Relaxed structures: Fd-3m LaMg2(100) on I-42m Cu2WS4(001)

4 cells of LaMg2(100) on 5 of Cu2WS4(001), with [01-1] along [120]; the film is strained by −2.6% and −2.6% in the plane and +1.7% along its normal. The learned potential PET-MAD placed the film on the substrate, for up to three pairs of terminations. DFT then relaxed up to 6 Å on each side of the interface, with the rest of the substrate held and the rest of the film rigid, and the same atoms of each slab alone.

The interface (40 Cu, 24 La, 48 Mg, 80 S and 20 W atoms), relaxed in r2SCAN+rVV10:
212
Lattice="5.3975 10.7949 0 -10.7949 5.3975 0 0 0 44.8" pbc="T T F"
S -6.807 3.987 6.784
S -1.409 3.987 6.784
S -9.388 6.806 6.784
S -3.991 6.806 6.784
S 1.407 6.806 6.784
S -6.807 9.384 6.784
S -1.409 9.384 6.784
S 3.988 9.385 6.784
S -3.991 12.203 6.784
S 1.407 12.203 6.784
W -2.7 2.698 8.071
Cu 0 2.694 8.087
Cu -8.098 5.398 8.083
Cu -2.701 5.398 8.083
Cu 2.697 5.398 8.083
W -8.097 8.096 8.071
Cu -5.397 8.092 8.087
W -2.7 8.096 8.071
Cu 0 8.092 8.087
W 2.698 8.096 8.071
Cu -2.701 10.795 8.083
Cu 2.697 10.795 8.083
Cu -5.397 13.489 8.087
W -2.7 13.493 8.071
Cu 0 13.489 8.087
S -1.416 1.41 9.37
S -3.988 3.984 9.37
S 1.409 3.984 9.37
S -6.813 6.808 9.37
S -1.416 6.808 9.37
S -3.988 9.381 9.37
S 1.409 9.381 9.37
S -6.813 12.205 9.37
S -1.416 12.205 9.37
S -3.988 14.779 9.37
S -6.686 4.109 11.902
S -1.288 4.11 11.902
S -9.507 6.686 11.902
S -4.109 6.686 11.902
S 1.288 6.686 11.902
S -6.685 9.507 11.902
S -1.288 9.507 11.902
S 4.11 9.507 11.902
S -4.109 12.083 11.902
S 1.288 12.083 11.902
W 0 0 13.191
Cu -5.397 2.699 13.191
Cu 0 2.699 13.191
Cu -8.096 5.397 13.191
W -5.397 5.398 13.191
Cu -2.699 5.397 13.191
W 0 5.398 13.191
Cu 2.699 5.398 13.191
Cu -5.397 8.096 13.191
Cu 0 8.096 13.191
W -5.397 10.795 13.191
Cu -2.699 10.795 13.191
W 0 10.795 13.191
Cu 2.699 10.795 13.191
Cu -5.397 13.494 13.191
S -1.288 1.288 14.479
S -4.109 4.109 14.479
S 1.288 4.11 14.479
S -6.686 6.686 14.479
S -1.288 6.686 14.479
S -4.109 9.507 14.479
S 1.288 9.507 14.479
S -6.685 12.083 14.479
S -1.288 12.083 14.479
S -4.109 14.904 14.479
S -6.808 3.987 16.954
S -1.411 3.987 16.954
S -9.384 6.808 16.954
S -3.987 6.808 16.954
S 1.411 6.808 16.954
S -6.808 9.384 16.954
S -1.411 9.384 16.954
S 3.987 9.384 16.954
S -3.987 12.206 16.954
S 1.411 12.206 16.954
Cu -5.397 2.699 18.243
W -2.699 2.699 18.243
Cu 0 2.699 18.243
Cu -8.096 5.397 18.243
Cu -2.699 5.397 18.243
Cu 2.699 5.398 18.243
W -8.096 8.096 18.243
Cu -5.397 8.096 18.243
W -2.699 8.096 18.243
Cu 0 8.096 18.243
W 2.699 8.096 18.243
Cu -2.699 10.795 18.243
Cu 2.699 10.795 18.243
Cu -5.397 13.494 18.243
W -2.699 13.494 18.243
S -1.411 1.411 19.532
S -3.987 3.987 19.532
S 1.411 3.987 19.532
S -6.808 6.808 19.532
S -1.411 6.808 19.532
S -3.987 9.384 19.532
S 1.411 9.384 19.532
S -6.808 12.206 19.532
S -1.411 12.206 19.532
S -3.987 14.782 19.532
S 1.366 6.603 21.921
S 4.041 9.584 21.921
S -1.3 3.933 22.044
S -6.649 4.015 22.009
S -4.137 6.772 22.008
S -9.486 6.854 22.045
S -1.35 9.549 21.984
S -4.039 12.034 21.984
S -6.773 9.42 22.111
S 1.383 12.162 22.111
Cu 0.042 8.071 23.003
Cu -5.431 13.511 23.004
Cu -8.089 5.399 23.087
Cu -2.696 5.389 23.086
W -10.777 5.429 23.165
W -5.392 5.393 23.248
W -0.008 5.359 23.162
W -5.446 10.825 23.223
W 0.057 10.756 23.222
Cu 2.655 5.362 23.366
Cu -5.353 8.138 23.372
Cu -2.694 10.791 23.447
Cu 2.751 10.823 23.366
Cu -0.034 13.444 23.373
Cu 0.005 2.695 23.579
S -1.347 6.763 24.44
S -4.04 14.819 24.44
S 1.339 9.315 24.59
S -6.727 12.266 24.591
S -4.025 4.159 24.675
S -6.758 6.626 24.677
S -1.113 1.122 24.889
S 1.119 4.27 24.891
S -4.226 9.67 24.857
S -1.162 11.912 24.857
Mg -3.15 2.515 26.313
Mg -7.633 8.271 26.314
Mg -1.947 5.282 26.388
Mg -8.833 5.503 26.389
Mg -0.655 8.089 26.474
Mg -5.942 10.768 26.465
Mg 0.556 10.813 26.465
Mg -4.729 13.491 26.474
La -5.391 5.392 26.835
La 2.705 8.092 26.978
La -2.693 10.79 27.224
La 0.006 2.694 27.293
Mg -2.754 7.375 28.518
Mg -2.63 14.205 28.518
Mg 0.049 6.076 28.577
Mg -5.428 8.724 28.56
Mg -8.039 10.169 28.577
Mg 2.655 11.411 28.576
Mg 0.044 12.855 28.561
Mg -5.433 15.504 28.577
La -2.643 4.038 29.493
La -8.138 6.747 29.493
La -0.036 9.399 29.58
La -5.348 12.181 29.58
Mg -0.673 1.358 30.725
Mg 0.687 4.029 30.726
Mg -6.048 4.066 30.714
Mg -4.733 6.719 30.714
Mg 2.049 6.757 30.73
Mg -3.368 9.446 30.714
Mg 3.362 9.425 30.731
Mg -2.016 12.134 30.714
La -1.342 6.741 31.889
La -6.74 9.44 31.889
La 1.357 12.139 31.889
La -4.041 14.838 31.889
Mg -1.342 3.368 33.003
Mg -4.041 4.717 33.003
Mg -6.74 6.067 33.003
Mg -9.438 7.416 33.003
Mg 1.357 8.765 33.003
Mg -1.342 10.115 33.003
Mg -4.041 11.464 33.003
Mg -6.74 12.813 33.003
La 1.353 5.394 34.06
La -4.044 8.093 34.06
La 4.052 10.791 34.06
La -1.345 13.49 34.06
Mg -3.365 2.692 35.189
Mg -8.763 5.391 35.189
Mg -2.02 5.39 35.19
Mg -7.418 8.088 35.19
Mg -0.666 8.09 35.189
Mg -6.064 10.788 35.189
Mg 0.679 10.787 35.19
Mg -4.719 13.486 35.19
La -0.002 2.691 36.34
La -5.399 5.39 36.34
La 2.697 8.088 36.34
La -2.7 10.787 36.34
Mg 0.017 6.055 37.416
Mg -2.716 7.423 37.411
Mg -5.38 8.754 37.416
Mg -8.114 10.122 37.411
Mg 2.716 11.453 37.416
Mg -0.017 12.821 37.411
Mg -2.681 14.152 37.416
Mg -5.415 15.519 37.411
La -2.692 4.033 38.204
La -8.09 6.732 38.204
La 0.007 9.431 38.204
La -5.391 12.129 38.204

The strained slab of Fd-3m LaMg2(100) alone (24 La and 48 Mg atoms), relaxed in r2SCAN+rVV10:
72
Lattice="5.3975 10.7949 0 -10.7949 5.3975 0 0 0 25.6" pbc="T T F"
Mg -3.366 2.691 6.886
Mg -8.773 5.394 6.887
Mg -2.021 5.384 6.886
Mg -7.428 8.086 6.887
Mg -0.678 8.096 6.89
Mg -6.065 10.789 6.89
Mg 0.665 10.784 6.889
Mg -4.721 13.477 6.89
La 0 2.691 7.93
La -5.399 5.389 7.922
La 2.697 8.088 7.888
La -2.7 10.787 7.925
Mg 0.013 6.061 9.021
Mg -2.713 7.417 9.021
Mg -5.386 8.753 9.02
Mg -8.107 10.12 9.022
Mg 2.708 11.452 9.021
Mg -0.012 12.82 9.02
Mg -2.686 14.156 9.02
Mg -5.412 15.512 9.022
La -2.698 4.039 10.072
La -8.099 6.738 10.071
La -0.004 9.438 10.075
La -5.394 12.134 10.075
Mg -0.673 1.349 11.21
Mg -6.069 4.049 11.208
Mg 0.67 4.031 11.21
Mg -4.729 6.729 11.209
Mg 2.028 6.749 11.203
Mg -3.371 9.445 11.21
Mg 3.367 9.425 11.203
Mg -2.029 12.128 11.21
La -1.35 6.738 12.346
La -6.748 9.436 12.346
La 1.349 12.135 12.346
La -4.049 14.834 12.346
Mg -1.35 3.364 13.46
Mg -4.049 4.713 13.46
Mg -6.748 6.063 13.46
Mg -9.446 7.412 13.46
Mg 1.349 8.762 13.46
Mg -1.35 10.111 13.46
Mg -4.049 11.46 13.46
Mg -6.748 12.81 13.46
La 1.345 5.39 14.517
La -4.052 8.089 14.517
La 4.044 10.788 14.517
La -1.353 13.486 14.517
Mg -3.373 2.688 15.646
Mg -8.771 5.387 15.646
Mg -2.028 5.386 15.647
Mg -7.426 8.085 15.647
Mg -0.674 8.086 15.646
Mg -6.072 10.785 15.646
Mg 0.671 10.783 15.647
Mg -4.727 13.482 15.647
La -0.01 2.687 16.796
La -5.407 5.386 16.796
La 2.689 8.085 16.796
La -2.708 10.783 16.796
Mg 0.009 6.052 17.874
Mg -2.724 7.419 17.868
Mg -5.388 8.75 17.874
Mg -8.121 10.118 17.868
Mg 2.708 11.449 17.874
Mg -0.025 12.817 17.868
Mg -2.689 14.148 17.874
Mg -5.423 15.516 17.868
La -2.7 4.029 18.661
La -8.098 6.728 18.661
La -0.001 9.427 18.661
La -5.399 12.126 18.661

The interface (40 Cu, 24 La, 48 Mg, 80 S and 20 W atoms), relaxed in r2SCAN+rVV10:
212
Lattice="5.3975 10.7949 0 -10.7949 5.3975 0 0 0 46.08" pbc="T T F"
S -6.807 3.987 6.952
S -1.409 3.987 6.952
S -9.388 6.806 6.952
S -3.991 6.806 6.952
S 1.407 6.806 6.952
S -6.807 9.384 6.952
S -1.409 9.384 6.952
S 3.988 9.385 6.952
S -3.991 12.203 6.952
S 1.407 12.203 6.952
W -2.7 2.698 8.239
W -8.097 8.096 8.239
W -2.7 8.096 8.239
W 2.698 8.096 8.239
W -2.7 13.493 8.239
Cu 0 2.694 8.255
Cu -8.098 5.398 8.251
Cu -2.701 5.398 8.251
Cu 2.697 5.398 8.251
Cu -5.397 8.092 8.255
Cu 0 8.092 8.255
Cu -2.701 10.795 8.251
Cu 2.697 10.795 8.251
Cu -5.397 13.489 8.255
Cu 0 13.489 8.255
S -1.416 1.41 9.538
S -3.988 3.984 9.538
S 1.409 3.984 9.538
S -6.813 6.808 9.538
S -1.416 6.808 9.538
S -3.988 9.381 9.538
S 1.409 9.381 9.538
S -6.813 12.205 9.538
S -1.416 12.205 9.538
S -3.988 14.779 9.538
S -6.686 4.109 12.07
S -1.288 4.11 12.07
S -9.507 6.686 12.07
S -4.109 6.686 12.07
S 1.288 6.686 12.07
S -6.685 9.507 12.07
S -1.288 9.507 12.07
S 4.11 9.507 12.07
S -4.109 12.083 12.07
S 1.288 12.083 12.07
W 0 0 13.358
Cu -5.397 2.699 13.358
Cu 0 2.699 13.358
Cu -8.096 5.397 13.358
W -5.397 5.398 13.358
Cu -2.699 5.397 13.358
W 0 5.398 13.358
Cu 2.699 5.398 13.358
Cu -5.397 8.096 13.358
Cu 0 8.096 13.358
W -5.397 10.795 13.358
Cu -2.699 10.795 13.358
W 0 10.795 13.358
Cu 2.699 10.795 13.358
Cu -5.397 13.494 13.358
S -1.288 1.288 14.647
S -4.109 4.109 14.647
S 1.288 4.11 14.647
S -6.686 6.686 14.647
S -1.288 6.686 14.647
S -4.109 9.507 14.647
S 1.288 9.507 14.647
S -6.685 12.083 14.647
S -1.288 12.083 14.647
S -4.109 14.904 14.647
S -6.808 3.987 17.122
S -1.411 3.987 17.122
S -9.384 6.808 17.122
S -3.987 6.808 17.122
S 1.411 6.808 17.122
S -6.808 9.384 17.122
S -1.411 9.384 17.122
S 3.987 9.384 17.122
S -3.987 12.206 17.122
S 1.411 12.206 17.122
Cu -5.397 2.699 18.411
W -2.699 2.699 18.411
Cu 0 2.699 18.411
Cu -8.096 5.397 18.411
Cu -2.699 5.397 18.411
Cu 2.699 5.398 18.411
W -8.096 8.096 18.411
Cu -5.397 8.096 18.411
W -2.699 8.096 18.411
Cu 0 8.096 18.411
W 2.699 8.096 18.411
Cu -2.699 10.795 18.411
Cu 2.699 10.795 18.411
Cu -5.397 13.494 18.411
W -2.699 13.494 18.411
S -1.411 1.411 19.699
S -3.987 3.987 19.699
S 1.411 3.987 19.699
S -6.808 6.808 19.699
S -1.411 6.808 19.699
S -3.987 9.384 19.699
S 1.411 9.384 19.699
S -6.808 12.206 19.699
S -1.411 12.206 19.699
S -3.987 14.782 19.699
S -1.398 4.154 21.93
S 1.355 6.838 22.074
S -6.636 9.508 22.075
S -9.463 6.542 22.193
S 1.051 12.092 22.25
S -4.252 6.62 22.315
S 3.987 9.45 22.262
S -1.479 9.431 22.402
S -3.928 12.281 22.46
S -6.97 3.983 22.737
Cu -0.051 2.708 23.076
W -0.002 5.408 23.122
Cu 2.705 5.445 23.243
Cu -2.73 5.313 23.43
W -5.391 10.849 23.368
Cu 2.569 10.788 23.365
Cu -5.472 8.124 23.512
Cu 0.046 8.054 23.481
W 5.305 10.816 23.479
Cu -5.524 13.5 23.465
W -0.086 10.703 23.563
W -5.498 5.372 23.707
Cu -2.737 10.797 23.777
Cu -0.058 13.423 23.781
Cu -8.222 5.545 23.903
S -1.531 1.598 24.507
S 1.199 4.06 24.613
S -1.238 6.546 24.727
S -3.976 4.019 24.875
S -6.745 11.941 24.904
S -4.404 9.58 25.033
S -6.754 6.902 25.05
S 1.287 9.5 25.053
S -1.149 11.818 25.338
S -4.368 15.404 25.397
Mg -7.312 9.63 26.014
Mg -2.39 13.925 26.025
Mg 0.277 5.567 26.405
Mg 2.718 11.177 26.362
La 0.475 1.828 26.515
La -5.07 5.54 26.953
La 2.826 7.851 27.055
La -2.646 10.182 27.153
Mg -4.493 13.097 28.342
Mg -3.197 2.407 28.425
Mg -8.491 4.975 28.375
Mg -1.837 5.037 28.471
Mg -0.525 7.668 28.464
Mg -7.252 7.787 28.466
Mg -5.885 10.405 28.512
Mg 0.798 10.435 28.482
La -1.206 13.168 29.331
La 1.553 4.995 29.418
La 4.205 10.447 29.455
La -3.832 7.726 29.731
Mg -1.165 2.995 30.613
Mg -3.923 4.356 30.578
Mg -6.573 5.707 30.589
Mg -9.302 7.036 30.551
Mg 1.528 8.396 30.592
Mg -1.193 9.783 30.599
Mg -3.846 11.132 30.582
Mg -6.587 12.489 30.56
La -1.219 6.394 31.749
La -3.865 14.485 31.723
La -6.617 9.083 31.756
La 1.496 11.786 31.762
Mg -0.516 0.991 32.857
Mg -5.913 3.689 32.857
Mg 0.833 3.69 32.857
Mg -4.564 6.388 32.857
Mg 2.183 6.388 32.857
Mg -3.215 9.087 32.857
Mg 3.532 9.087 32.857
Mg -1.865 11.786 32.857
La -2.545 3.69 33.887
La -7.942 6.389 33.887
La 0.154 9.088 33.887
La -5.244 11.787 33.887
Mg 0.155 5.714 35.043
Mg -2.537 7.059 35.038
Mg -5.242 8.412 35.043
Mg -7.935 9.758 35.038
Mg 2.854 11.111 35.043
Mg 0.162 12.456 35.038
Mg -2.543 13.81 35.043
Mg -5.236 15.155 35.038
La 0.124 2.356 36.195
La -5.273 5.054 36.195
La 2.823 7.753 36.195
La -2.575 10.452 36.195
Mg -3.215 2.336 37.266
Mg -8.613 5.035 37.266
Mg -1.867 5.026 37.262
Mg -7.264 7.725 37.262
Mg -0.516 7.734 37.266
Mg -5.914 10.433 37.266
Mg 0.832 10.424 37.262
Mg -4.566 13.122 37.262
La 1.533 5.013 38.2
La -3.865 7.712 38.2
La 4.232 10.411 38.2
La -1.166 13.109 38.2
Mg -0.941 2.874 39.231
Mg -6.338 5.573 39.231
Mg 1.758 8.272 39.231
Mg -3.64 10.97 39.231

The strained slab of Fd-3m LaMg2(100) alone (24 La and 48 Mg atoms), relaxed in r2SCAN+rVV10:
72
Lattice="5.3975 10.7949 0 -10.7949 5.3975 0 0 0 25.92" pbc="T T F"
Mg 0.098 5.721 6.466
Mg -2.771 7.156 6.468
Mg -2.601 13.816 6.467
Mg -5.469 15.252 6.466
La 0.02 2.39 7.522
La -5.38 5.082 7.52
La 2.717 7.782 7.521
La -2.678 10.486 7.521
Mg -3.374 2.353 8.487
Mg -2.028 5.044 8.527
Mg -8.731 5.131 8.527
Mg -7.386 7.822 8.485
Mg -0.635 7.83 8.527
Mg -6.072 10.45 8.487
Mg 0.71 10.521 8.486
Mg -4.727 13.14 8.527
La 1.369 5.087 9.584
La -4.022 7.784 9.591
La 4.074 10.482 9.589
La -1.33 13.183 9.585
Mg -1.323 3.044 10.727
Mg -4.054 4.409 10.731
Mg -6.707 5.768 10.726
Mg -9.438 7.134 10.731
Mg 1.389 8.467 10.726
Mg -1.341 9.833 10.731
Mg -4.021 11.14 10.727
Mg -6.752 12.505 10.731
La -1.338 6.441 11.826
La -4.037 14.538 11.827
La -6.736 9.14 11.885
La 1.36 11.839 11.886
Mg -0.652 1.039 12.999
Mg -6.05 3.738 12.999
Mg 0.697 3.738 12.999
Mg -4.7 6.436 12.999
Mg 2.047 6.436 12.999
Mg -3.351 9.135 12.999
Mg 3.396 9.135 12.999
Mg -2.001 11.834 12.999
La -2.681 3.739 14.029
La -8.078 6.437 14.029
La 0.018 9.136 14.029
La -5.38 11.835 14.029
Mg 0.019 5.762 15.185
Mg -2.673 7.107 15.18
Mg -5.378 8.46 15.185
Mg -8.071 9.806 15.18
Mg 2.718 11.159 15.185
Mg 0.026 12.505 15.18
Mg -2.679 13.858 15.185
Mg -5.372 15.203 15.18
La -0.012 2.404 16.337
La -5.409 5.103 16.337
La 2.687 7.801 16.337
La -2.711 10.5 16.337
Mg -3.351 2.385 17.409
Mg -8.749 5.083 17.409
Mg -2.003 5.074 17.405
Mg -7.401 7.773 17.405
Mg -0.652 7.782 17.409
Mg -6.05 10.481 17.409
Mg 0.696 10.472 17.405
Mg -4.702 13.171 17.405
La 1.397 5.061 18.342
La -4 7.76 18.342
La 4.096 10.459 18.342
La -1.302 13.158 18.342
Mg -1.077 2.922 19.373
Mg -6.474 5.621 19.373
Mg 1.622 8.32 19.373
Mg -3.776 11.019 19.373
